Relaxed structures: P-3m1 MgCl2(0001) on Fm-3m PbTe(100)

9 cells of MgCl2(0001) on 5 of PbTe(100), with [1-100] along [001]; the film is strained by +3.9% and +0.0% in the plane and −1.1% along its normal. The learned potential PET-MAD placed the film on the substrate, for up to three pairs of terminations. DFT then relaxed up to 6 Å on each side of the interface, with the rest of the substrate held and the rest of the film rigid, and the same atoms of each slab alone.

The interface (72 Cl, 36 Mg, 35 Pb and 35 Te atoms), relaxed in r2SCAN+rVV10:
178
Lattice="4.6017 4.6017 0 -13.8051 9.2034 0 0 0 56" pbc="T T F"
Te -2.306 2.303 6.545
Te 2.296 2.303 6.545
Te -6.907 6.905 6.545
Te -2.306 6.905 6.545
Te -6.907 11.506 6.545
Pb -0.006 0.011 6.695
Pb -4.607 4.613 6.695
Pb -0.006 4.613 6.695
Pb -9.209 9.214 6.695
Pb -4.607 9.214 6.695
Pb -2.298 2.302 9.667
Pb 2.304 2.302 9.667
Pb -6.9 6.903 9.667
Pb -2.298 6.903 9.667
Pb -6.9 11.505 9.667
Te -4.602 4.597 9.766
Te 0 4.597 9.766
Te -9.204 9.199 9.766
Te -4.602 9.199 9.766
Te -9.204 13.801 9.766
Pb 0 0 13.06
Te -2.301 2.301 13.06
Te 2.301 2.301 13.06
Pb -4.602 4.602 13.06
Pb 0 4.602 13.06
Te -6.902 6.902 13.06
Te -2.301 6.902 13.06
Pb -9.203 9.203 13.06
Pb -4.602 9.203 13.06
Te -6.902 11.504 13.06
Te 0 0 16.314
Pb -2.301 2.301 16.314
Pb 2.301 2.301 16.314
Te -4.602 4.602 16.314
Te 0 4.602 16.314
Pb -6.902 6.902 16.314
Pb -2.301 6.902 16.314
Te -9.203 9.203 16.314
Te -4.602 9.203 16.314
Pb -6.902 11.504 16.314
Pb 0 0 19.567
Te -2.301 2.301 19.567
Te 2.301 2.301 19.567
Pb -4.602 4.602 19.567
Pb 0 4.602 19.567
Te -6.902 6.902 19.567
Te -2.301 6.902 19.567
Pb -9.203 9.203 19.567
Pb -4.602 9.203 19.567
Te -6.902 11.504 19.567
Pb -2.296 2.297 22.93
Te -4.595 4.601 22.864
Te 0.005 4.598 22.864
Pb -6.893 6.903 22.932
Pb -2.293 6.9 22.931
Te -13.793 9.207 22.865
Te -9.201 9.198 22.863
Te -4.592 9.205 22.865
Pb -11.492 11.506 22.932
Pb -6.899 11.498 22.93
Pb -4.593 4.595 25.932
Pb 0.009 4.598 25.932
Pb -9.194 9.198 25.931
Pb -4.594 9.198 25.933
Pb -9.195 13.799 25.933
Te -2.298 2.294 26.04
Te -6.887 6.909 26.041
Te -2.291 6.901 26.04
Te -11.482 11.515 26.041
Te -6.904 11.491 26.04
Cl 1.02 1.298 29.507
Cl -1.495 3.895 29.484
Cl 2.065 4.88 29.489
Cl -7.662 5.383 29.502
Cl -4.091 6.424 29.495
Cl -0.473 7.465 29.481
Cl -10.181 7.986 29.486
Cl -6.618 8.994 29.48
Cl -9.186 11.546 29.482
Mg -3.039 2.342 30.819
Mg 0.532 3.364 30.845
Mg -5.603 4.892 30.847
Mg -2.022 5.926 30.824
Mg -8.153 7.456 30.831
Mg -10.713 10.013 30.838
Mg -7.133 11.037 30.816
Mg 4.107 4.378 30.853
Mg -4.587 8.473 30.85
Cl -1.009 1.833 32.184
Cl 2.575 2.846 32.191
Cl -3.547 4.387 32.177
Cl 0.027 5.419 32.177
Cl -6.12 6.942 32.188
Cl -2.532 7.956 32.185
Cl -12.242 8.47 32.181
Cl -8.66 9.507 32.177
Cl -5.094 10.531 32.178
Cl 1.082 1.354 35.253
Cl -1.474 3.91 35.253
Cl 2.105 4.933 35.253
Cl -7.61 5.444 35.253
Cl -4.031 6.467 35.253
Cl -0.451 7.489 35.253
Cl -10.166 8.001 35.253
Cl -6.587 9.023 35.253
Cl -9.143 11.58 35.253
Mg -3.008 2.376 36.594
Mg 0.571 3.399 36.594
Mg 4.15 4.421 36.594
Mg -5.564 4.933 36.594
Mg -1.985 5.955 36.594
Mg -8.121 7.489 36.594
Mg -4.542 8.512 36.594
Mg -10.677 10.046 36.594
Mg -7.098 11.068 36.594
Cl -0.963 1.865 37.932
Cl 2.616 2.887 37.932
Cl -3.52 4.421 37.932
Cl 0.059 5.444 37.932
Cl -6.076 6.978 37.932
Cl -2.497 8 37.932
Cl -12.212 8.512 37.932
Cl -8.633 9.534 37.932
Cl -5.054 10.557 37.932
Cl 1.082 1.354 41.031
Cl -1.474 3.91 41.031
Cl 2.105 4.933 41.031
Cl -7.61 5.444 41.031
Cl -4.031 6.467 41.031
Cl -0.451 7.489 41.031
Cl -10.166 8.001 41.031
Cl -6.587 9.023 41.031
Cl -9.143 11.58 41.031
Mg -3.008 2.376 42.372
Mg 0.571 3.399 42.372
Mg 4.15 4.421 42.372
Mg -5.564 4.933 42.372
Mg -1.985 5.955 42.372
Mg -8.121 7.489 42.372
Mg -4.542 8.512 42.372
Mg -10.677 10.046 42.372
Mg -7.098 11.068 42.372
Cl -0.963 1.865 43.711
Cl 2.616 2.887 43.711
Cl -3.52 4.421 43.711
Cl 0.059 5.444 43.711
Cl -6.076 6.978 43.711
Cl -2.497 8 43.711
Cl -12.212 8.512 43.711
Cl -8.633 9.534 43.711
Cl -5.054 10.557 43.711
Cl 1.103 1.377 46.794
Cl -1.454 3.933 46.794
Cl 2.125 4.956 46.794
Cl -7.59 5.467 46.794
Cl -4.011 6.49 46.794
Cl -0.431 7.513 46.794
Cl -10.146 8.024 46.794
Cl -6.567 9.046 46.794
Cl -9.123 11.603 46.794
Mg -2.99 2.399 48.133
Mg 0.59 3.422 48.133
Mg 4.169 4.445 48.133
Mg -5.546 4.956 48.133
Mg -1.967 5.979 48.133
Mg -8.103 7.512 48.133
Mg -4.523 8.535 48.133
Mg -10.659 10.069 48.133
Mg -7.08 11.091 48.133
Cl -0.942 1.889 49.483
Cl 2.637 2.912 49.483
Cl -3.498 4.446 49.483
Cl 0.081 5.468 49.483
Cl -6.055 7.002 49.483
Cl -2.476 8.025 49.483
Cl -12.19 8.536 49.483
Cl -8.611 9.559 49.483
Cl -5.032 10.581 49.483

The strained slab of P-3m1 MgCl2(0001) alone (72 Cl and 36 Mg atoms), relaxed in r2SCAN+rVV10:
108
Lattice="4.6017 4.6017 0 -13.8051 9.2034 0 0 0 33.6" pbc="T T F"
Cl 1.056 1.317 6.804
Cl -1.5 3.873 6.804
Cl 2.078 4.896 6.806
Cl -7.637 5.406 6.805
Cl -4.058 6.43 6.804
Cl -0.479 7.452 6.806
Cl -10.193 7.964 6.805
Cl -6.613 8.986 6.804
Cl -9.171 11.542 6.806
Mg -3.036 2.34 8.155
Mg 0.543 3.362 8.156
Mg 4.122 4.386 8.156
Mg -5.593 4.897 8.156
Mg -2.014 5.919 8.155
Mg -8.149 7.454 8.155
Mg -4.57 8.476 8.156
Mg -10.706 10.009 8.155
Mg -7.125 11.033 8.155
Cl -0.988 1.829 9.495
Cl 2.592 2.85 9.496
Cl -3.545 4.386 9.494
Cl 0.035 5.408 9.495
Cl -6.1 6.942 9.494
Cl -2.521 7.964 9.493
Cl -12.236 8.477 9.493
Cl -8.659 9.5 9.493
Cl -5.077 10.521 9.495
Cl 1.095 1.354 12.565
Cl -1.461 3.91 12.565
Cl 2.118 4.933 12.565
Cl -7.596 5.444 12.565
Cl -4.017 6.467 12.565
Cl -0.438 7.49 12.565
Cl -10.153 8.001 12.565
Cl -6.574 9.024 12.565
Cl -9.13 11.58 12.565
Mg -2.995 2.377 13.906
Mg 0.584 3.399 13.906
Mg 4.163 4.422 13.906
Mg -5.551 4.933 13.906
Mg -1.972 5.956 13.906
Mg -8.108 7.489 13.906
Mg -4.529 8.512 13.906
Mg -10.664 10.046 13.906
Mg -7.085 11.069 13.906
Cl -0.95 1.865 15.245
Cl 2.629 2.888 15.245
Cl -3.507 4.422 15.245
Cl 0.073 5.444 15.245
Cl -6.063 6.978 15.245
Cl -2.484 8.001 15.245
Cl -12.199 8.512 15.245
Cl -8.619 9.534 15.245
Cl -5.04 10.557 15.245
Cl 1.095 1.354 18.344
Cl -1.461 3.91 18.344
Cl 2.118 4.933 18.344
Cl -7.596 5.444 18.344
Cl -4.017 6.467 18.344
Cl -0.438 7.49 18.344
Cl -10.153 8.001 18.344
Cl -6.574 9.024 18.344
Cl -9.13 11.58 18.344
Mg -2.995 2.377 19.684
Mg 0.584 3.399 19.684
Mg 4.163 4.422 19.684
Mg -5.551 4.933 19.684
Mg -1.972 5.956 19.684
Mg -8.108 7.489 19.684
Mg -4.529 8.512 19.684
Mg -10.664 10.046 19.684
Mg -7.085 11.069 19.684
Cl -0.95 1.865 21.023
Cl 2.629 2.888 21.023
Cl -3.507 4.422 21.023
Cl 0.073 5.444 21.023
Cl -6.063 6.978 21.023
Cl -2.484 8.001 21.023
Cl -12.199 8.512 21.023
Cl -8.619 9.534 21.023
Cl -5.04 10.557 21.023
Cl 1.116 1.377 24.106
Cl -1.441 3.934 24.106
Cl 2.138 4.956 24.106
Cl -7.576 5.468 24.106
Cl -3.997 6.49 24.106
Cl -0.418 7.513 24.106
Cl -10.133 8.024 24.106
Cl -6.554 9.047 24.106
Cl -9.11 11.603 24.106
Mg -2.976 2.4 25.445
Mg 0.603 3.422 25.445
Mg 4.182 4.445 25.445
Mg -5.533 4.956 25.445
Mg -1.954 5.979 25.445
Mg -8.089 7.513 25.445
Mg -4.51 8.535 25.445
Mg -10.646 10.069 25.445
Mg -7.067 11.092 25.445
Cl -0.929 1.89 26.796
Cl 2.65 2.912 26.796
Cl -3.485 4.446 26.796
Cl 0.094 5.469 26.796
Cl -6.042 7.003 26.796
Cl -2.463 8.025 26.796
Cl -12.177 8.537 26.796
Cl -8.598 9.559 26.796
Cl -5.019 10.582 26.796
